Relaxed point defects in BaHfSi3O9 (P-6c2)

Each is one defect in a periodic cell, named by the atoms that it adds and removes. Nearby atoms may have rearranged, and its site needn't be the most stable one. Unless it was free, the lattice is the bulk crystal's, which may come from another functional.

One interstitial H atom (Ba6HHf6O54Si18, charge +1), loosely relaxed in r2SCAN:
85
Lattice="0 0 10.0222 10.1583 5.8649 0 0 11.7298 0" pbc="T T T"
Ba 3.408 5.901 0.025
Hf 3.41 9.802 0.029
Hf 6.754 15.622 0.004
O 9.295 8.227 1.043
O 5.165 9.852 1.144
O 9.238 11.19 1.122
O 5.958 14.073 1.127
O 1.666 3.967 1.173
O 5.859 5.319 1.186
O 2.645 8.305 1.206
O 2.47 11.252 1.192
O 8.449 15.672 1.174
O 3.886 3.413 2.446
O 1.021 6.666 2.434
Si 8.449 8.118 2.387
Si 2.266 3.309 2.503
Si 6.211 6.148 2.514
O 7.784 6.645 2.521
O 5.296 7.515 2.483
Si 1.709 8.163 2.51
Si 5.635 9.118 2.498
O 0.483 9.252 2.49
Si 9.621 12.015 2.455
O 8.671 13.356 2.528
Si 5.086 14.018 2.478
Si 9.005 14.967 2.513
O 1.818 1.699 2.586
O 7.294 9.231 2.609
Si 2.781 12.046 2.555
O 4.329 12.566 2.572
H 0.344 2.023 3.211
O 9.605 8.177 3.621
O 5.064 9.844 3.811
O 9.299 11.158 3.789
O 5.986 14.143 3.805
O 1.739 4 3.859
O 5.863 5.356 3.868
O 2.563 8.258 3.875
O 2.409 11.217 3.88
O 8.484 15.697 3.856
Ba 6.769 11.734 4.923
Hf 3.397 9.776 5.006
Hf 6.765 15.612 5.002
Hf 0.07 4 5.056
Ba 3.457 5.895 5.076
Ba 10.148 17.432 5.24
O 0.779 2.414 6.145
O 8.451 9.748 6.054
O 4.323 11.226 6.142
O 7.604 14.106 6.142
O 5.088 3.946 6.179
O 7.645 5.3 6.211
O 0.904 5.381 6.202
O 4.202 8.295 6.18
O 1.749 9.83 6.235
Si 7.947 9.088 7.446
O 2.369 12.524 7.442
Si 1.686 2.29 7.478
Si 4.536 3.246 7.52
O 2.897 3.394 7.471
Si 7.292 6.152 7.53
O 5.74 6.683 7.522
O 8.267 7.481 7.473
Si 5.076 8.192 7.529
O 6.315 9.269 7.517
Si 3.936 12.029 7.484
O 4.881 13.373 7.542
Si 8.474 14.05 7.494
O 9.708 15.145 7.479
Si 0.568 6.192 7.562
O 1.534 7.512 7.561
Si 1.194 9.112 7.561
O 9.171 12.556 7.558
O 8.535 9.85 8.736
O 0.815 2.384 8.83
O 4.265 11.206 8.829
O 7.574 14.175 8.819
O 5.052 3.976 8.859
O 0.947 5.342 8.866
O 7.651 5.361 8.884
O 4.189 8.303 8.868
O 1.681 9.823 8.915
Ba 6.79 11.731 9.874
Hf 0.012 3.897 9.966
Ba 10.142 17.534 9.987

One interstitial H atom (Ba16HHf16O144Si48, charge -1), relaxed in r2SCAN:
225
Lattice="-6.7722 -11.7298 0 -13.5444 0 0 0 0 -20.0445" pbc="T T T"
Ba -6.789 -11.726 -20.032
Hf -13.539 -7.819 -20.041
Ba -16.926 -5.882 -20.032
Ba -10.146 -5.852 -20.031
Hf -10.161 -1.951 -20.04
Hf -3.388 -1.96 -20.041
Ba -6.772 0.001 -19.894
O -14.371 -9.272 -18.885
O -7.57 -9.311 -18.882
O -5.083 -7.764 -18.882
O -11.834 -7.722 -18.879
O -14.447 -6.367 -18.884
O -7.665 -6.385 -18.881
O -10.965 -3.463 -18.884
O -4.158 -3.485 -18.879
O -8.486 -1.945 -18.886
O -1.677 -1.901 -18.884
O -11.099 -0.523 -18.879
O -4.23 -0.514 -18.885
Si -17.529 -11.421 -17.541
Si -10.716 -11.41 -17.539
O -15.998 -10.887 -17.546
O -9.14 -10.899 -17.538
O -18.49 -10.082 -17.539
O -11.588 -10.027 -17.547
Si -15.236 -9.44 -17.539
Si -8.457 -9.409 -17.539
Si -18.098 -8.484 -17.539
Si -11.285 -8.435 -17.541
O -16.466 -8.331 -17.54
O -9.645 -8.271 -17.538
Si -14.093 -5.558 -17.539
Si -7.307 -5.567 -17.539
O -12.533 -5.054 -17.537
O -5.727 -5.107 -17.538
O -15.041 -4.214 -17.537
O -8.255 -4.23 -17.541
Si -11.843 -3.562 -17.538
Si -5.048 -3.605 -17.54
Si -14.697 -2.611 -17.538
Si -7.909 -2.61 -17.539
O -13.059 -2.462 -17.537
O -6.276 -2.547 -17.541
H -6.773 -0.001 -17.537
O -14.376 -9.276 -16.189
O -7.569 -9.311 -16.196
O -5.083 -7.765 -16.196
O -11.837 -7.728 -16.2
O -14.447 -6.369 -16.194
O -7.665 -6.384 -16.196
O -10.964 -3.463 -16.194
O -4.159 -3.482 -16.2
O -8.484 -1.948 -16.189
O -1.678 -1.899 -16.194
O -11.093 -0.522 -16.2
O -4.231 -0.507 -16.189
Ba -6.773 -0.001 -15.18
Ba -6.787 -11.726 -15.048
Hf -13.541 -7.821 -15.037
Hf -6.772 -7.82 -15.029
Ba -16.926 -5.88 -15.047
Ba -10.148 -5.854 -15.048
Hf -10.16 -1.952 -15.037
Hf -3.388 -1.958 -15.037
O -12.734 -9.304 -13.868
O -5.976 -9.322 -13.856
O -8.472 -7.758 -13.856
O -12.638 -6.366 -13.862
O -5.869 -6.379 -13.855
O -2.58 -3.467 -13.862
O -11.871 -1.897 -13.862
O -5.077 -1.915 -13.868
O -9.278 -0.512 -13.868
O -15.236 -7.746 -13.847
O -9.378 -3.457 -13.847
O -2.476 -0.528 -13.847
Si -16.381 -11.424 -12.527
Si -9.608 -11.428 -12.518
O -17.943 -10.915 -12.504
O -11.164 -10.916 -12.504
O -15.44 -10.076 -12.504
O -8.657 -10.083 -12.513
Si -18.631 -9.423 -12.519
Si -11.861 -9.426 -12.527
Si -15.774 -8.472 -12.518
Si -9.003 -8.478 -12.519
O -17.414 -8.321 -12.513
O -10.639 -8.328 -12.504
Si -12.994 -5.56 -12.518
Si -6.227 -5.559 -12.518
O -14.555 -5.055 -12.495
O -7.789 -5.056 -12.513
O -12.048 -4.213 -12.495
O -5.279 -4.217 -12.504
Si -15.248 -3.562 -12.518
Si -8.479 -3.56 -12.518
Si -12.392 -2.609 -12.518
Si -5.619 -2.61 -12.527
O -14.03 -2.463 -12.495
O -7.257 -2.469 -12.504
O -12.753 -9.321 -11.187
O -5.977 -9.319 -11.179
O -15.247 -7.757 -11.172
O -8.468 -7.76 -11.179
O -12.637 -6.387 -11.181
O -5.872 -6.382 -11.179
O -9.362 -3.462 -11.172
O -2.599 -3.458 -11.181
O -11.854 -1.886 -11.181
O -5.082 -1.89 -11.187
O -9.254 -0.519 -11.187
O -2.48 -0.512 -11.173
Ba -6.772 -0.001 -10.071
Hf -13.544 -7.824 -10.021
Hf -6.772 -7.82 -10.017
Ba -10.16 -5.865 -10.034
Ba -3.385 -5.864 -10.035
Hf -10.156 -1.953 -10.021
Hf -3.389 -1.954 -10.021
Ba -13.543 -0.002 -10.035
O -14.335 -9.331 -8.854
O -7.566 -9.328 -8.854
O -11.843 -7.756 -8.854
O -5.07 -7.754 -8.853
O -14.45 -6.382 -8.854
O -7.681 -6.378 -8.853
O -10.951 -3.459 -8.854
O -4.18 -3.461 -8.855
O -8.455 -1.884 -8.854
O -1.688 -1.89 -8.854
O -11.065 -0.514 -8.854
O -4.299 -0.515 -8.854
Si -17.482 -11.424 -7.515
Si -10.715 -11.425 -7.515
O -15.921 -10.92 -7.512
O -9.153 -10.92 -7.516
O -18.426 -10.077 -7.516
O -11.655 -10.076 -7.512
Si -15.223 -9.432 -7.515
Si -8.456 -9.431 -7.516
Si -18.08 -8.473 -7.516
Si -11.311 -8.473 -7.515
O -16.441 -8.331 -7.516
O -9.672 -8.329 -7.516
Si -14.094 -5.56 -7.517
Si -7.325 -5.556 -7.516
O -12.534 -5.054 -7.517
O -5.763 -5.054 -7.516
O -15.04 -4.214 -7.517
O -8.267 -4.208 -7.515
Si -11.84 -3.562 -7.516
Si -5.069 -3.563 -7.516
Si -14.698 -2.609 -7.517
Si -7.923 -2.603 -7.516
O -13.059 -2.463 -7.517
O -6.285 -2.463 -7.516
O -14.334 -9.33 -6.177
O -7.566 -9.328 -6.179
O -11.843 -7.753 -6.177
O -5.07 -7.753 -6.179
O -14.45 -6.381 -6.179
O -7.681 -6.379 -6.179
O -10.951 -3.459 -6.179
O -4.18 -3.462 -6.178
O -8.455 -1.884 -6.177
O -1.688 -1.89 -6.179
O -11.067 -0.515 -6.177
O -4.299 -0.517 -6.177
Hf -13.544 -7.822 -5.011
Hf -6.772 -7.82 -5.016
Ba -10.159 -5.864 -4.998
Ba -3.385 -5.864 -4.998
Hf -10.156 -1.953 -5.011
Hf -3.389 -1.954 -5.011
Ba -6.772 0 -4.961
Ba 0 -0.002 -4.998
O -5.976 -9.319 -3.854
O -15.247 -7.756 -3.86
O -8.468 -7.76 -3.854
O -12.635 -6.386 -3.852
O -5.872 -6.382 -3.854
O -9.363 -3.461 -3.86
O -2.598 -3.459 -3.852
O -11.854 -1.885 -3.852
O -2.48 -0.513 -3.86
O -12.753 -9.32 -3.845
O -5.081 -1.89 -3.845
O -9.254 -0.52 -3.845
Si -16.381 -11.424 -2.506
Si -9.609 -11.429 -2.515
O -17.943 -10.915 -2.529
O -11.165 -10.916 -2.529
O -15.439 -10.076 -2.529
O -8.658 -10.084 -2.52
Si -18.631 -9.422 -2.514
Si -11.861 -9.426 -2.506
Si -15.773 -8.472 -2.515
Si -9.003 -8.479 -2.514
O -17.414 -8.321 -2.52
O -10.639 -8.329 -2.529
Si -12.993 -5.559 -2.516
Si -6.227 -5.559 -2.514
O -14.554 -5.055 -2.539
O -7.79 -5.055 -2.52
O -12.048 -4.212 -2.538
O -5.279 -4.217 -2.529
Si -15.248 -3.563 -2.516
Si -8.479 -3.559 -2.515
Si -12.392 -2.608 -2.516
Si -5.619 -2.61 -2.506
O -14.031 -2.463 -2.538
O -7.257 -2.468 -2.529
O -12.734 -9.304 -1.164
O -5.976 -9.322 -1.178
O -8.471 -7.759 -1.178
O -15.235 -7.746 -1.185
O -12.637 -6.365 -1.172
O -5.87 -6.38 -1.178
O -9.376 -3.455 -1.185
O -2.58 -3.469 -1.172
O -11.872 -1.897 -1.172
O -5.077 -1.915 -1.164
O -9.278 -0.511 -1.164
O -2.477 -0.529 -1.185
Hf -6.772 -7.82 -0.004

One interstitial H atom (Ba16HHf16O144Si48, atomic moments summing to 0.5 μB), loosely relaxed in r2SCAN:
225
Lattice="-6.7722 -11.7298 0 -13.5444 0 0 0 0 -20.0445" pbc="T T T"
Hf -13.544 -7.821 -20.037
Hf -6.772 -7.82 -20.039
Hf -10.157 -1.953 -20.037
Hf -3.388 -1.955 -20.037
O -14.335 -9.327 -18.88
O -7.57 -9.324 -18.878
O -5.071 -7.758 -18.878
O -11.843 -7.747 -18.878
O -14.45 -6.379 -18.879
O -7.676 -6.377 -18.878
O -10.953 -3.458 -18.879
O -4.175 -3.464 -18.879
O -8.457 -1.886 -18.88
O -1.687 -1.891 -18.879
O -11.072 -0.517 -18.878
O -4.297 -0.516 -18.88
H -13.546 -11.728 -17.535
Si -17.489 -11.425 -17.54
Si -10.717 -11.424 -17.539
O -15.933 -10.914 -17.542
O -9.153 -10.918 -17.539
O -18.437 -10.081 -17.539
O -11.644 -10.068 -17.543
Si -15.223 -9.434 -17.539
Si -8.46 -9.426 -17.539
Si -18.082 -8.478 -17.539
Si -11.308 -8.467 -17.54
O -16.443 -8.331 -17.539
O -9.67 -8.317 -17.539
Si -14.094 -5.56 -17.539
Si -7.32 -5.555 -17.54
O -12.533 -5.053 -17.539
O -5.754 -5.061 -17.539
O -15.04 -4.214 -17.539
O -8.266 -4.209 -17.54
Si -11.841 -3.56 -17.539
Si -5.065 -3.568 -17.54
Si -14.699 -2.609 -17.539
Si -7.922 -2.602 -17.539
O -13.06 -2.462 -17.539
O -6.284 -2.476 -17.542
O -14.339 -9.33 -16.195
O -7.57 -9.323 -16.2
O -5.072 -7.758 -16.201
O -11.845 -7.75 -16.201
O -14.449 -6.38 -16.2
O -7.676 -6.377 -16.2
O -10.953 -3.458 -16.2
O -4.175 -3.461 -16.201
O -8.453 -1.888 -16.195
O -1.688 -1.891 -16.2
O -11.069 -0.518 -16.201
O -4.297 -0.511 -16.194
Hf -13.545 -7.822 -15.042
Hf -6.773 -7.819 -15.04
Ba -10.158 -5.864 -15.037
Ba -3.386 -5.865 -15.037
Hf -10.156 -1.954 -15.042
Hf -3.388 -1.953 -15.042
Ba -0.001 0 -15.036
Ba -6.774 0.001 -14.914
O -12.747 -9.311 -13.855
O -5.981 -9.32 -13.867
O -15.241 -7.761 -13.867
O -8.468 -7.755 -13.867
O -12.644 -6.382 -13.869
O -5.869 -6.384 -13.867
O -9.361 -3.453 -13.867
O -2.592 -3.454 -13.869
O -11.854 -1.893 -13.869
O -5.078 -1.9 -13.855
O -9.266 -0.518 -13.855
O -2.488 -0.515 -13.867
Si -16.392 -11.425 -12.518
Si -9.612 -11.423 -12.527
O -17.95 -10.916 -12.52
O -11.173 -10.913 -12.524
O -15.437 -10.084 -12.523
O -8.664 -10.078 -12.526
Si -18.639 -9.422 -12.527
Si -11.857 -9.416 -12.518
Si -15.777 -8.476 -12.527
Si -9 -8.472 -12.527
O -17.415 -8.328 -12.526
O -10.638 -8.32 -12.52
Si -12.997 -5.561 -12.53
Si -6.223 -5.565 -12.527
O -14.557 -5.052 -12.529
O -7.782 -5.052 -12.526
O -12.049 -4.216 -12.529
O -5.273 -4.222 -12.52
Si -15.248 -3.558 -12.53
Si -8.474 -3.559 -12.527
Si -12.389 -2.61 -12.53
Si -5.613 -2.618 -12.518
O -14.028 -2.461 -12.529
O -7.252 -2.462 -12.523
O -12.749 -9.323 -11.181
O -5.981 -9.321 -11.187
O -15.243 -7.759 -11.188
O -8.468 -7.754 -11.187
O -12.643 -6.381 -11.19
O -5.868 -6.384 -11.187
O -9.362 -3.455 -11.188
O -2.591 -3.455 -11.19
O -11.856 -1.893 -11.19
O -5.087 -1.892 -11.181
O -9.254 -0.514 -11.181
O -2.485 -0.515 -11.189
Hf -13.545 -7.817 -10.02
Hf -6.772 -7.82 -10.02
Ba -10.158 -5.865 -10.024
Ba -3.386 -5.864 -10.025
Hf -10.16 -1.957 -10.02
Hf -3.384 -1.956 -10.02
Ba -6.772 0 -10
Ba 0.001 0 -10.025
O -14.339 -9.321 -8.855
O -7.567 -9.323 -8.856
O -11.847 -7.756 -8.855
O -5.073 -7.756 -8.856
O -14.45 -6.38 -8.856
O -7.677 -6.38 -8.856
O -10.953 -3.459 -8.856
O -4.18 -3.457 -8.856
O -8.461 -1.892 -8.855
O -1.686 -1.89 -8.856
O -11.063 -0.517 -8.855
O -4.289 -0.516 -8.855
Si -17.48 -11.425 -7.516
Si -10.707 -11.425 -7.516
O -15.919 -10.918 -7.516
O -9.146 -10.918 -7.517
O -18.426 -10.079 -7.516
O -11.654 -10.079 -7.516
Si -15.228 -9.425 -7.517
Si -8.455 -9.425 -7.517
Si -18.085 -8.474 -7.517
Si -11.313 -8.474 -7.516
O -16.446 -8.326 -7.517
O -9.674 -8.327 -7.516
Si -14.094 -5.559 -7.517
Si -7.321 -5.56 -7.517
O -12.533 -5.054 -7.517
O -5.76 -5.053 -7.516
O -15.041 -4.214 -7.517
O -8.269 -4.215 -7.517
Si -11.841 -3.561 -7.517
Si -5.069 -3.56 -7.517
Si -14.698 -2.609 -7.517
Si -7.927 -2.61 -7.517
O -13.059 -2.462 -7.517
O -6.288 -2.462 -7.516
O -14.339 -9.321 -6.178
O -7.567 -9.323 -6.178
O -11.847 -7.755 -6.178
O -5.073 -7.756 -6.178
O -14.45 -6.38 -6.178
O -7.677 -6.38 -6.178
O -10.953 -3.459 -6.178
O -4.18 -3.457 -6.178
O -8.461 -1.892 -6.178
O -1.687 -1.89 -6.178
O -11.063 -0.517 -6.178
O -4.29 -0.516 -6.178
Hf -13.545 -7.817 -5.013
Hf -6.772 -7.82 -5.014
Ba -10.158 -5.865 -5.009
Ba -3.386 -5.864 -5.009
Hf -10.16 -1.957 -5.013
Hf -3.384 -1.956 -5.013
Ba -6.772 0 -5.031
Ba 0.001 0 -5.009
O -12.749 -9.323 -3.852
O -5.086 -1.892 -3.852
O -9.254 -0.514 -3.852
O -5.981 -9.321 -3.847
O -15.243 -7.759 -3.845
O -8.469 -7.754 -3.847
O -12.642 -6.381 -3.844
O -5.868 -6.384 -3.847
O -9.362 -3.456 -3.845
O -2.591 -3.455 -3.844
O -11.856 -1.893 -3.844
O -2.485 -0.515 -3.845
Si -16.391 -11.425 -2.515
Si -9.612 -11.423 -2.506
O -17.95 -10.917 -2.513
O -11.173 -10.914 -2.51
O -15.437 -10.083 -2.51
O -8.664 -10.078 -2.507
Si -18.638 -9.423 -2.507
Si -11.858 -9.417 -2.515
Si -15.776 -8.476 -2.506
Si -9 -8.472 -2.507
O -17.415 -8.328 -2.507
O -10.638 -8.321 -2.513
Si -12.997 -5.56 -2.504
Si -6.223 -5.564 -2.507
O -14.557 -5.052 -2.506
O -7.783 -5.052 -2.507
O -12.049 -4.215 -2.506
O -5.274 -4.221 -2.513
Si -15.248 -3.559 -2.504
Si -8.474 -3.559 -2.506
Si -12.389 -2.61 -2.504
Si -5.613 -2.617 -2.515
O -14.028 -2.461 -2.505
O -7.252 -2.461 -2.51
O -12.747 -9.312 -1.178
O -5.98 -9.32 -1.167
O -15.241 -7.762 -1.167
O -8.468 -7.755 -1.167
O -12.644 -6.382 -1.166
O -5.869 -6.384 -1.167
O -9.361 -3.452 -1.166
O -2.592 -3.454 -1.165
O -11.854 -1.893 -1.165
O -5.078 -1.899 -1.178
O -9.265 -0.518 -1.178
O -2.488 -0.515 -1.167
Ba -6.773 0.001 -0.115
Ba -10.158 -5.864 0.001
Ba -3.386 -5.865 0.001
Ba -0.001 0.001 0.001
